Relaxed crystal structures

SnSi2Te6 (C2/c), relaxed in r2SCAN+rVV10:
{"group": "C2/c", "cell": {"a": 14.46, "b": 14.48, "c": 6.562, "beta": 115.71}, "sites": [["Sn", "4e", 0, 0.1937, 0.25], ["Si", "8f", 0.2044, 0.4198, 0.3164], ["Te", "8f", 0.1106, 0.0762, 0.6177], ["Te", "8f", 0.1289, 0.2756, 0.0892], ["Te", "8f", 0.1388, 0.4278, 0.6132]]}

SnSi2S6 (C2/c), relaxed in r2SCAN+rVV10:
{"group": "C2/c", "cell": {"a": 12.687, "b": 12.653, "c": 5.809, "beta": 116.2}, "sites": [["Sn", "4e", 0, 0.2044, 0.25], ["Si", "8f", 0.2105, 0.4211, 0.3155], ["S", "8f", 0.1101, 0.0852, 0.6059], ["S", "8f", 0.1285, 0.2843, 0.0947], ["S", "8f", 0.1523, 0.4325, 0.6065]]}

GeSi2Te6 (C2/c), relaxed in r2SCAN+rVV10:
{"group": "C2/c", "cell": {"a": 14.355, "b": 14.236, "c": 6.513, "beta": 116.61}, "sites": [["Ge", "4e", 0, 0.1928, 0.25], ["Si", "8f", 0.2054, 0.4168, 0.3399], ["Te", "8f", 0.1084, 0.0814, 0.6002], ["Te", "8f", 0.121, 0.2729, 0.1016], ["Te", "8f", 0.1412, 0.4264, 0.6402]]}

Sn2SiTe6 (C2/c), relaxed in r2SCAN+rVV10:
{"group": "C2/c", "cell": {"a": 14.704, "b": 14.283, "c": 6.866, "beta": 114.95}, "sites": [["Si", "4e", 0, 0.1778, 0.25], ["Sn", "8f", 0.202, 0.4101, 0.383], ["Te", "8f", 0.101, 0.0786, 0.5786], ["Te", "8f", 0.1102, 0.2596, 0.108], ["Te", "8f", 0.1309, 0.4166, 0.6955]]}
